Computed properties of HfMoInN (P-3m1)

This crystal was modelled from HfTiInN (P-3m1; itself a constructed crystal) by replacing Ti by Mo.

How was it computed?
We optimised the atoms and lattice with plane-wave r2SCAN in our DFT code, keeping the symmetry. For comparison we relaxed it with the hybrid HSE06 (our DFT code) and PBEsol (our DFT code).

Computing times, on virtual CPUs of a shared AMD EPYC server
Method | k-points | One run
r2SCAN (our DFT code) | 14×14×3 | 73 s on 1 CPU
PBEsol (our DFT code) | 14×14×3 | 49 s on 1 CPU
mBEEF (VASP) | 14×14×3 | not given
r2SCAN+D3(BJ)-ATM (our DFT code) | 14×14×3 | 44 s on 1 CPU
HSE06 (our DFT code) | 11×11×3 | 30 s on 8 CPUs
PBEsol+DMFT (w2dynamics) | 14×14×4 | not given
One run is the wall time to compute the 8-atom cell from scratch, at fixed geometry with those k-points, plus any analysis of its bands, orbitals and charges, which differs between methods. DMFT's k-points and times are for primitive cells, which can have fewer atoms, and one run covers its bands and all the iterations of its loop.

HSE06 tends to make a metal's bands too wide and its moments too large, so a GGA is often nearer to measurement. The density of states is a broadened average over interpolated bands, and can be 20% or more from the value at the Fermi level itself.

Where are the atoms?
data_HfMoInN
_symmetry_space_group_name_H-M 'P-3m1'
_symmetry_Int_Tables_number 164
_cell_length_a 3.233
_cell_length_b 3.233
_cell_length_c 13.967
_cell_angle_alpha 90
_cell_angle_beta 90
_cell_angle_gamma 120
loop_
_atom_site_label
_atom_site_fract_x
_atom_site_fract_y
_atom_site_fract_z
N1 0 0 0
N2 0 0 0.5
Mo1 0.3333 0.6667 0.43
In1 0.6667 0.3333 0.2653
Hf1 0.3333 0.6667 0.0892

What does the calculation predict?
Property | Method and value
Formation energy (eV/atom) | r2SCAN gives −0.595, HSE06 gives −0.534, PBEsol gives −0.636
Volume per atom (Å³) | r2SCAN gives 15.80, HSE06 gives 15.79, PBEsol gives 15.43
Bulk modulus (GPa) | PBEsol gives 167
Density of states at E_F (states/eV per atom) | r2SCAN gives 0.66, HSE06 gives 0.45, PBEsol gives 0.60
Shear modulus (GPa) | PBEsol gives 67
Debye temperature from elasticity (K) | PBEsol gives 334

It has no band gap in r2SCAN, and the states at the Fermi level are mainly Mo d and Hf d. It has none in HSE06 either. Dynamical mean-field theory (PBEsol+DMFT in w2dynamics; U = 3.7 eV and J = 0.53 eV on Mo d; a static U of 6 eV on N p) describes the paramagnet at 600 K. Such results depend on U and J, and some true Mott insulators stay metals. The paramagnet is a Fermi liquid. It has a mass enhancement of 1.1 and no large unscreened d moment.

What is known of its stability?
At 0 K, PBEsol finds an imaginary vibration in a supercell of 400 atoms, which may only come from too few k-points.